Relaxed crystal structures

RbBrF2 (R-3m), relaxed in r2SCAN+rVV10:
{"group": "R-3m", "cell": {"a": 4.596, "c": 17.093}, "sites": [["Rb", "3a", 0, 0, 0], ["Br", "3b", 0, 0, 0.5], ["F", "6c", 0, 0, 0.3847]]}

RbBrF2 (C2/m), relaxed in r2SCAN+rVV10:
{"group": "C2/m", "cell": {"a": 7.021, "b": 5.003, "c": 4.972, "beta": 78.96}, "sites": [["Rb", "2a", 0, 0, 0], ["Br", "2d", 0.5, 0, 0.5], ["F", "4i", 0.3315, 0, 0.2257]]}

RbClF2 (R-3m), relaxed in r2SCAN+rVV10:
{"group": "R-3m", "cell": {"a": 5.191, "c": 9.468}, "sites": [["Rb", "3a", 0, 0, 0], ["Cl", "3b", 0, 0, 0.5], ["F", "6c", 0, 0, 0.3032]]}

RbBrF2 (R-3m), relaxed in r2SCAN+rVV10:
{"group": "R-3m", "cell": {"a": 5.341, "c": 9.727}, "sites": [["Rb", "3a", 0, 0, 0], ["Br", "3b", 0, 0, 0.5], ["F", "6c", 0, 0, 0.2978]]}

RbIF2 (C2/m), relaxed in r2SCAN+rVV10:
{"group": "C2/m", "cell": {"a": 7.162, "b": 4.826, "c": 5.782, "beta": 88.96}, "sites": [["Rb", "2a", 0, 0, 0], ["I", "2d", 0.5, 0, 0.5], ["F", "4i", 0.3503, 0, 0.1904]]}

RbCl2F (P4/mmm), relaxed in r2SCAN+rVV10:
{"group": "P4/mmm", "cell": {"a": 3.897, "c": 6.874}, "sites": [["Rb", "1c", 0.5, 0.5, 0], ["F", "1a", 0, 0, 0], ["Cl", "2g", 0, 0, 0.3497]]}

Rb2BrF3 (C2/m), relaxed in r2SCAN+rVV10:
{"group": "C2/m", "cell": {"a": 7.245, "b": 4.321, "c": 9.114, "beta": 107.26}, "sites": [["Rb", "4i", 0.3962, 0, 0.1668], ["Br", "2c", 0, 0, 0.5], ["F", "2a", 0, 0, 0], ["F", "4i", 0.7836, 0, 0.3075]]}

RbClF (I4/mmm), relaxed in r2SCAN:
{"group": "I4/mmm", "cell": {"a": 3.981, "c": 18.719}, "sites": [["Rb", "4e", 0, 0, 0.3319], ["Cl", "4e", 0, 0, 0.0559], ["F", "4e", 0, 0, 0.1845]]}

RbKCl2F2 (I4mm), relaxed in r2SCAN:
{"group": "I4mm", "cell": {"a": 3.879, "c": 18.629}, "sites": [["K", "2a", 0, 0, 0.3258], ["Rb", "2a", 0, 0, 0.6656], ["Cl", "2a", 0, 0, 0.0515], ["Cl", "2a", 0, 0, 0.9394], ["F", "2a", 0, 0, 0.1875], ["F", "2a", 0, 0, 0.8151]]}

RbKCl2F2 (I4mm), relaxed in r2SCAN+rVV10:
{"group": "I4mm", "cell": {"a": 3.833, "c": 18.492}, "sites": [["K", "2a", 0, 0, 0.3264], ["Rb", "2a", 0, 0, 0.6648], ["Cl", "2a", 0, 0, 0.0518], ["Cl", "2a", 0, 0, 0.9388], ["F", "2a", 0, 0, 0.188], ["F", "2a", 0, 0, 0.8143]]}

CsRbCl2F2 (I4mm), relaxed in r2SCAN:
{"group": "I4mm", "cell": {"a": 4.124, "c": 18.98}, "sites": [["Rb", "2a", 0, 0, 0.3335], ["Cs", "2a", 0, 0, 0.6665], ["Cl", "2a", 0, 0, 0.0532], ["Cl", "2a", 0, 0, 0.9425], ["F", "2a", 0, 0, 0.1906], ["F", "2a", 0, 0, 0.8227]]}

Rb3Cl2F3 (P4/mmm), relaxed in r2SCAN:
{"group": "P4/mmm", "cell": {"a": 3.974, "c": 12.358}, "sites": [["Rb", "1a", 0, 0, 0], ["Rb", "2h", 0.5, 0.5, 0.237], ["F", "1c", 0.5, 0.5, 0], ["F", "2g", 0, 0, 0.2206], ["Cl", "2g", 0, 0, 0.4156]]}

CsRbCl2F2 (I4mm), relaxed in r2SCAN+rVV10:
{"group": "I4mm", "cell": {"a": 4.071, "c": 18.826}, "sites": [["Rb", "2a", 0, 0, 0.3341], ["Cs", "2a", 0, 0, 0.666], ["Cl", "2a", 0, 0, 0.0537], ["Cl", "2a", 0, 0, 0.9422], ["F", "2a", 0, 0, 0.1911], ["F", "2a", 0, 0, 0.8219]]}
